Relaxed structures from a DFT study of Be on In's site at the P core of the 30° Shockley partial in InP (F-43m)

They can include metastable forms and reference structures, such as a clean host or a free molecule. Learned potentials proposed many of the starting structures, and made any amorphous part.

The defect in the dipole's cell (BeIn287P288, charge +1), relaxed in r2SCAN:
576
Lattice="22.3452 -20.4671 0.9988 21.172 20.4671 -0.9253 0 0 16.707" pbc="T T T"
P 13.01 9.778 -0.403
P 27.516 9.783 -0.252
In 15.437 10.622 -0.279
In 29.908 10.661 -0.341
P 15.471 13.19 -0.26
P 17.895 6.382 -0.226
P 25.142 6.375 -0.188
In 20.312 7.225 -0.189
In 27.54 7.235 -0.246
P 20.291 9.781 -0.208
In 22.705 10.632 -0.203
P 22.715 13.187 -0.167
In 17.899 14.036 -0.18
In 25.125 14.044 -0.207
P 22.807 2.964 -0.1
In 25.204 3.823 -0.122
P 17.974 16.599 -0.093
P 25.192 16.595 -0.135
In 20.407 17.464 -0.068
In 15.833 0.427 0.027
In 22.933 0.411 0.036
P 13.504 -0.498 0.108
In 20.688 -2.988 0.175
P 11.066 -3.974 0.262
In 13.432 -3.059 0.257
In 27.99 -2.998 0.252
P 30.527 -7.243 0.399
P 32.972 -3.759 0.388
In 11.159 -6.473 0.461
In 32.947 -6.353 0.493
P 8.742 -7.279 0.619
In 6.441 -3.032 0.664
In 35.418 -2.972 0.83
P 6.402 -0.462 0.838
In 4.08 0.454 0.976
P 42.946 -0.44 1.083
In 40.557 0.428 1.14
P 35.648 -0.417 1.234
P 4.418 2.991 1.237
In 6.881 3.798 1.296
P 6.928 6.363 1.418
In 35.96 3.927 1.503
P 9.972 -0.688 1.556
P 35.973 6.464 1.552
In 9.364 7.184 1.617
P 11.891 2.905 1.716
P 33.547 3.154 1.72
In 31.141 7.303 1.707
P 31.131 9.839 1.731
In 11.797 10.65 1.667
In 14.296 3.81 1.845
P 14.245 6.372 1.765
P 28.761 6.396 1.836
P 16.657 9.783 1.821
In 26.312 10.632 1.843
In 28.802 3.846 1.903
P 21.523 6.372 1.908
In 16.667 7.221 1.851
In 23.931 7.224 1.901
P 23.905 9.777 1.886
In 19.079 10.629 1.878
P 19.102 13.19 1.911
P 26.309 13.182 1.875
In 21.521 14.044 1.928
P 19.178 2.969 1.958
P 26.42 2.966 1.97
In 21.587 3.817 1.977
P 21.595 16.602 2.012
In 24.021 17.462 1.975
P 31.31 -0.456 2.078
P 24.174 -0.448 2.124
In 12.22 0.378 2.104
In 19.332 0.418 2.138
In 26.565 0.415 2.097
In 33.546 0.675 2.141
In 21.948 -16.62 2.238
P 16.932 -0.43 2.18
P 19.532 -17.482 2.281
P 22.007 -14.062 2.33
In 24.428 -13.216 2.338
In 21.99 -6.394 2.342
P 21.921 -3.839 2.268
In 17.053 -2.985 2.284
In 24.332 -3 2.28
In 17.213 -13.174 2.391
P 24.445 -10.655 2.373
P 17.201 -10.627 2.424
In 19.611 -9.786 2.374
In 26.869 -9.819 2.42
P 26.857 -7.255 2.391
P 19.579 -7.233 2.359
In 14.737 -6.39 2.444
P 14.652 -3.841 2.373
P 29.236 -3.845 2.372
In 9.979 -3.144 2.403
In 31.66 -2.993 2.427
In 29.278 -6.412 2.468
P 31.729 -10.701 2.565
In 12.363 -9.776 2.552
P 12.334 -7.229 2.585
P 34.167 -7.234 2.606
In 7.54 -6.434 2.712
In 36.603 -6.42 2.819
P 7.567 -3.891 2.767
In 7.846 0.391 2.758
P 36.666 -3.851 2.901
In 39.118 -3.019 3.001
P 2.979 -0.443 3.084
In 0.593 0.429 3.142
P 39.362 -0.463 3.218
In 37.002 0.419 3.296
P 8.145 2.897 3.373
P 37.114 2.984 3.554
In 10.595 3.706 3.743
P 10.587 6.295 3.728
In 34.773 7.303 3.656
In 32.342 4.009 3.814
P 32.348 6.524 3.8
In 13.002 7.198 3.835
P 13.01 9.777 3.775
In 29.925 10.663 3.835
In 27.549 7.244 3.928
P 27.525 9.793 3.924
In 15.435 10.626 3.9
P 15.463 13.195 3.92
P 15.523 2.963 3.972
P 30.017 2.984 3.984
In 17.946 3.81 4.03
P 17.887 6.37 3.953
P 25.15 6.376 3.987
In 20.304 7.219 3.99
P 20.288 9.778 3.969
In 22.702 10.633 3.976
P 22.721 13.191 4.01
In 17.892 14.034 4.001
In 25.133 14.051 3.976
P 22.812 2.965 4.074
In 25.208 3.823 4.053
P 17.96 16.596 4.094
P 25.203 16.611 4.055
In 20.391 17.456 4.109
P 27.733 -0.462 4.221
P 20.579 -0.44 4.213
In 15.638 0.415 4.231
In 22.971 0.414 4.205
In 30.093 0.423 4.162
P 23.136 -17.48 4.324
In 25.564 -16.624 4.33
In 20.695 -2.993 4.346
In 18.346 -16.61 4.382
P 25.632 -14.065 4.43
In 20.806 -13.202 4.425
P 23.205 -7.244 4.439
In 18.367 -6.388 4.448
P 25.56 -3.853 4.388
P 18.29 -3.836 4.37
In 27.976 -3.01 4.434
P 13.199 -0.442 4.351
P 18.393 -14.054 4.468
In 28.061 -13.23 4.496
P 28.092 -10.663 4.518
P 20.812 -10.644 4.462
In 15.996 -9.783 4.522
In 23.229 -9.802 4.457
P 15.964 -7.237 4.516
In 25.624 -6.412 4.468
In 13.455 -2.995 4.468
P 13.59 -10.627 4.612
In 30.519 -9.819 4.633
P 30.53 -7.239 4.575
P 32.986 -3.76 4.565
In 32.952 -6.355 4.669
In 11.111 -6.349 4.671
P 11.039 -3.768 4.669
P 8.732 -7.259 4.798
In 6.453 -3.006 4.894
In 35.448 -3.007 4.992
P 6.751 -0.446 4.976
In 4.308 0.415 5.121
P 42.884 -0.448 5.275
In 40.505 0.432 5.346
In 33.548 0.67 5.327
P 35.786 -0.465 5.386
P 4.451 2.972 5.404
In 6.895 3.795 5.453
P 6.937 6.363 5.582
In 35.972 3.932 5.655
P 35.973 6.47 5.734
In 9.368 7.189 5.786
In 11.798 10.654 5.844
P 11.841 2.877 5.927
P 33.569 3.133 5.859
P 14.231 6.352 5.947
In 31.136 7.307 5.91
P 31.129 9.842 5.918
In 14.27 3.784 6.036
P 28.756 6.397 6.014
In 16.656 7.209 6.028
P 16.652 9.773 5.995
In 26.31 10.625 6.02
P 19.187 2.971 6.132
P 26.415 2.965 6.149
In 28.795 3.848 6.058
P 21.526 6.373 6.083
In 23.933 7.222 6.074
P 23.903 9.775 6.061
In 19.074 10.621 6.055
P 19.101 13.183 6.085
P 26.302 13.174 6.059
In 21.519 14.04 6.104
P 31.436 -0.411 6.229
In 21.594 3.818 6.152
P 21.585 16.599 6.185
In 24.001 17.472 6.154
P 16.957 -0.438 6.279
P 24.158 -0.45 6.32
In 19.35 0.42 6.272
In 26.545 0.414 6.304
In 21.939 -16.616 6.418
P 19.521 -17.48 6.461
P 22.004 -14.059 6.507
In 24.423 -13.206 6.515
P 24.447 -10.647 6.548
P 19.572 -7.23 6.544
In 21.986 -6.395 6.524
P 14.692 -3.851 6.537
P 21.91 -3.839 6.452
P 29.253 -3.831 6.545
In 17.084 -2.99 6.457
In 24.323 -3.003 6.461
In 17.213 -13.171 6.568
P 17.197 -10.623 6.61
In 19.609 -9.784 6.555
In 26.871 -9.812 6.598
P 26.864 -7.247 6.567
In 14.749 -6.402 6.607
In 29.287 -6.401 6.644
In 31.676 -2.957 6.592
In 12.098 0.386 6.56
P 31.731 -10.698 6.739
In 12.371 -9.802 6.705
P 12.35 -7.261 6.708
P 34.167 -7.231 6.785
In 7.533 -6.453 6.909
In 9.933 -3.116 6.933
In 36.601 -6.413 7.005
P 7.53 -3.909 6.996
P 36.656 -3.842 7.101
In 39.107 -3.003 7.189
P 3.01 -0.431 7.178
In 7.689 0.43 7.219
In 0.618 0.431 7.264
P 39.286 -0.441 7.423
In 36.91 0.479 7.529
P 8.095 2.953 7.576
P 37.1 3.022 7.737
P 9.933 -0.643 7.754
In 34.762 7.317 7.84
In 10.564 3.731 7.945
P 10.577 6.313 7.908
In 32.35 3.919 7.971
P 32.36 6.462 7.972
In 12.998 7.203 8.014
P 13.01 9.78 7.952
In 29.909 10.653 8.018
P 15.554 2.97 8.146
P 17.895 6.384 8.129
In 27.54 7.232 8.11
P 20.288 9.78 8.147
P 27.514 9.78 8.103
In 15.438 10.623 8.076
P 15.472 13.192 8.095
P 29.999 3.004 8.156
In 17.964 3.831 8.203
In 25.204 3.821 8.232
P 25.141 6.373 8.166
In 20.312 7.224 8.166
In 22.702 10.628 8.154
P 22.707 13.184 8.19
In 17.901 14.037 8.176
In 25.116 14.036 8.159
P 25.145 16.589 8.238
In 30.181 0.467 8.288
P 22.806 2.962 8.254
P 17.979 16.599 8.264
In 20.414 17.464 8.294
P 20.53 -0.435 8.398
P 27.803 -0.445 8.383
In 15.851 0.434 8.39
In 22.932 0.41 8.389
P 23.144 -17.48 8.491
In 25.573 -16.624 8.492
In 20.682 -2.988 8.531
P 13.517 -0.486 8.492
In 18.346 -16.607 8.564
P 18.395 -14.052 8.644
P 25.635 -14.065 8.596
In 20.808 -13.201 8.603
P 20.818 -10.644 8.636
In 23.233 -9.801 8.635
P 23.213 -7.243 8.614
In 18.352 -6.383 8.632
In 25.631 -6.406 8.643
P 18.273 -3.828 8.57
P 25.572 -3.846 8.561
In 27.988 -2.998 8.604
In 28.067 -13.238 8.666
P 28.093 -10.668 8.693
In 15.98 -9.776 8.705
P 15.943 -7.225 8.708
P 32.974 -3.758 8.741
In 13.535 -3.043 8.664
P 13.565 -10.601 8.811
In 30.519 -9.823 8.809
P 30.528 -7.242 8.752
In 32.948 -6.352 8.846
In 11.18 -6.548 8.86
P 11.21 -4.036 8.902
P 8.741 -7.281 8.979
In 6.369 -3.013 9.101
In 35.42 -2.972 9.182
P 6.399 -0.448 9.218
In 4.068 0.459 9.341
P 42.949 -0.44 9.436
In 40.558 0.427 9.493
P 35.649 -0.417 9.585
P 4.412 2.995 9.594
In 6.868 3.818 9.658
P 6.924 6.378 9.774
In 35.961 3.926 9.854
P 35.975 6.462 9.904
P 9.977 -0.66 10
In 9.364 7.187 9.974
In 11.797 10.651 10.022
P 11.891 2.916 10.075
P 33.548 3.153 10.073
P 14.246 6.376 10.12
In 31.141 7.306 10.064
P 31.132 9.843 10.092
In 14.299 3.816 10.202
P 28.761 6.398 10.193
In 16.669 7.223 10.207
P 16.658 9.785 10.176
P 23.908 9.779 10.24
In 19.08 10.63 10.234
In 26.314 10.636 10.2
P 26.314 13.186 10.233
P 19.181 2.971 10.314
P 26.42 2.967 10.325
In 21.589 3.819 10.332
In 28.802 3.848 10.258
P 21.525 6.374 10.263
In 23.933 7.226 10.256
P 19.103 13.191 10.267
In 21.523 14.045 10.289
P 31.31 -0.456 10.431
P 21.598 16.603 10.38
In 24.026 17.462 10.371
P 16.942 -0.43 10.543
P 24.175 -0.447 10.477
In 12.238 0.401 10.499
In 19.34 0.42 10.495
In 26.565 0.416 10.45
In 33.546 0.674 10.492
P 19.533 -17.483 10.634
In 21.949 -16.62 10.592
P 21.922 -3.839 10.621
In 24.333 -3 10.632
P 22.008 -14.062 10.682
In 17.214 -13.174 10.743
In 24.429 -13.216 10.692
P 24.446 -10.655 10.725
In 19.612 -9.786 10.727
P 26.858 -7.256 10.744
P 19.58 -7.234 10.712
In 21.991 -6.394 10.695
P 29.236 -3.844 10.724
In 17.065 -2.984 10.669
P 17.202 -10.627 10.777
In 26.87 -9.82 10.774
In 14.731 -6.388 10.81
In 29.279 -6.412 10.821
P 14.666 -3.836 10.801
In 31.66 -2.993 10.779
P 31.729 -10.699 10.919
In 12.365 -9.77 10.937
P 12.33 -7.224 11.01
P 34.167 -7.233 10.96
In 9.997 -3.11 10.958
In 7.546 -6.429 11.083
P 7.573 -3.885 11.139
In 36.603 -6.42 11.174
In 7.833 0.412 11.155
P 36.666 -3.851 11.255
In 39.118 -3.019 11.356
P 2.973 -0.441 11.448
In 0.587 0.43 11.499
P 39.363 -0.463 11.57
In 37.003 0.418 11.648
P 8.139 2.917 11.727
P 37.115 2.982 11.905
In 34.777 7.294 12.012
In 10.596 3.704 12.112
P 10.586 6.295 12.084
P 13.009 9.775 12.13
In 32.342 4.008 12.168
P 32.349 6.523 12.154
In 13.001 7.196 12.193
In 29.93 10.683 12.194
P 15.522 2.96 12.326
P 30.017 2.984 12.338
P 17.889 6.371 12.307
P 25.154 6.382 12.342
In 20.306 7.222 12.345
In 27.551 7.253 12.284
P 20.294 9.781 12.324
P 27.532 9.803 12.279
In 15.434 10.625 12.255
In 22.709 10.638 12.332
P 15.462 13.194 12.275
In 25.147 14.062 12.341
P 22.816 2.968 12.428
In 17.944 3.811 12.385
In 25.21 3.829 12.407
P 22.733 13.197 12.366
In 17.891 14.033 12.357
P 25.26 16.62 12.428
In 30.094 0.423 12.515
P 17.956 16.595 12.451
In 20.386 17.456 12.47
P 27.733 -0.461 12.575
P 20.585 -0.439 12.569
In 15.641 0.411 12.593
In 22.976 0.417 12.56
P 23.134 -17.479 12.679
In 18.347 -16.611 12.735
In 25.562 -16.622 12.691
P 25.562 -3.853 12.74
P 18.31 -3.839 12.738
In 20.709 -2.991 12.705
P 13.213 -0.447 12.717
P 18.394 -14.055 12.819
P 25.631 -14.063 12.785
In 20.808 -13.202 12.777
P 20.814 -10.645 12.814
In 23.23 -9.803 12.81
P 23.207 -7.245 12.792
In 18.371 -6.391 12.804
In 25.625 -6.412 12.821
In 27.978 -3.01 12.787
In 28.061 -13.231 12.86
P 28.091 -10.663 12.875
In 16.001 -9.784 12.878
P 15.97 -7.24 12.873
P 30.529 -7.239 12.929
P 32.985 -3.76 12.918
In 13.364 -3.011 12.872
P 13.6 -10.64 12.975
In 30.518 -9.818 12.988
In 32.951 -6.355 13.023
In 11.088 -6.236 13.08
P 8.742 -7.242 13.164
P 10.928 -3.659 13.291
In 6.541 -3.019 13.327
In 35.447 -3.007 13.345
P 6.736 -0.445 13.34
In 4.304 0.416 13.484
P 42.879 -0.448 13.631
P 35.787 -0.466 13.739
In 40.501 0.433 13.701
In 33.548 0.668 13.68
P 4.452 2.973 13.761
In 6.902 3.782 13.826
P 6.938 6.354 13.942
In 35.974 3.924 14.008
P 35.978 6.461 14.087
In 9.367 7.187 14.141
P 33.569 3.131 14.212
In 11.797 10.653 14.198
P 11.827 2.832 14.281
P 14.226 6.335 14.3
In 31.137 7.309 14.263
P 16.651 9.768 14.349
P 31.131 9.842 14.271
In 14.25 3.76 14.388
In 28.796 3.85 14.412
P 21.533 6.38 14.437
P 28.757 6.399 14.368
In 16.65 7.201 14.381
In 23.94 7.236 14.428
P 23.922 9.792 14.415
In 19.074 10.619 14.408
In 26.33 10.659 14.374
P 19.102 13.181 14.439
P 26.349 13.213 14.414
P 19.19 2.974 14.485
P 26.416 2.966 14.503
In 21.597 3.825 14.505
In 21.521 14.04 14.456
P 21.593 16.599 14.538
In 24.015 17.466 14.505
P 16.966 -0.439 14.634
P 31.436 -0.411 14.582
In 19.355 0.422 14.627
P 24.161 -0.449 14.674
In 26.547 0.416 14.657
P 19.52 -17.479 14.815
In 21.938 -16.615 14.774
P 21.92 -3.84 14.808
In 17.077 -2.991 14.809
In 24.331 -3.001 14.815
P 22.003 -14.058 14.861
In 17.216 -13.174 14.921
In 24.422 -13.205 14.871
P 24.446 -10.647 14.902
In 19.613 -9.787 14.909
P 19.579 -7.234 14.897
P 26.864 -7.247 14.921
In 21.99 -6.395 14.877
P 14.693 -3.855 14.89
P 29.253 -3.831 14.899
In 31.675 -2.958 14.946
In 12.007 0.307 14.9
P 17.203 -10.627 14.962
In 26.871 -9.812 14.954
In 14.746 -6.401 14.959
In 29.286 -6.401 14.998
P 31.73 -10.699 15.093
In 12.37 -9.795 15.054
P 12.351 -7.261 15.054
P 34.165 -7.232 15.139
In 7.576 -6.346 15.267
In 36.599 -6.414 15.359
P 7.82 -3.816 15.356
Be 9.909 -3.104 15.36
P 36.652 -3.843 15.454
In 39.1 -3.003 15.542
P 3.001 -0.435 15.532
In 0.614 0.432 15.618
In 7.762 0.375 15.562
P 39.284 -0.441 15.778
In 36.908 0.478 15.885
P 8.116 2.915 15.932
P 9.916 -0.903 16.01
P 37.099 3.02 16.094
In 34.765 7.309 16.189
In 10.569 3.726 16.291
In 32.35 3.917 16.324
P 10.58 6.309 16.26
P 32.361 6.459 16.323
In 12.999 7.2 16.364
P 15.55 2.965 16.496
P 29.999 3.003 16.508
In 30.181 0.467 16.641
In 17.959 3.828 16.554
P 27.804 -0.445 16.737
P 23.144 -17.479 16.845
In 25.574 -16.624 16.847
P 20.533 -0.435 16.753
In 18.345 -16.607 16.919
P 18.282 -3.831 16.913
P 25.574 -3.845 16.917
P 18.395 -14.052 16.999
P 25.634 -14.065 16.951
In 20.808 -13.201 16.958
In 28.068 -13.241 17.022
P 28.093 -10.671 17.048
P 20.818 -10.645 16.992
In 23.234 -9.801 16.99
P 23.214 -7.243 16.969
In 18.355 -6.386 16.982
In 25.631 -6.405 16.998
P 13.571 -10.612 17.15
In 15.984 -9.78 17.055
P 15.95 -7.231 17.054
In 30.518 -9.823 17.163
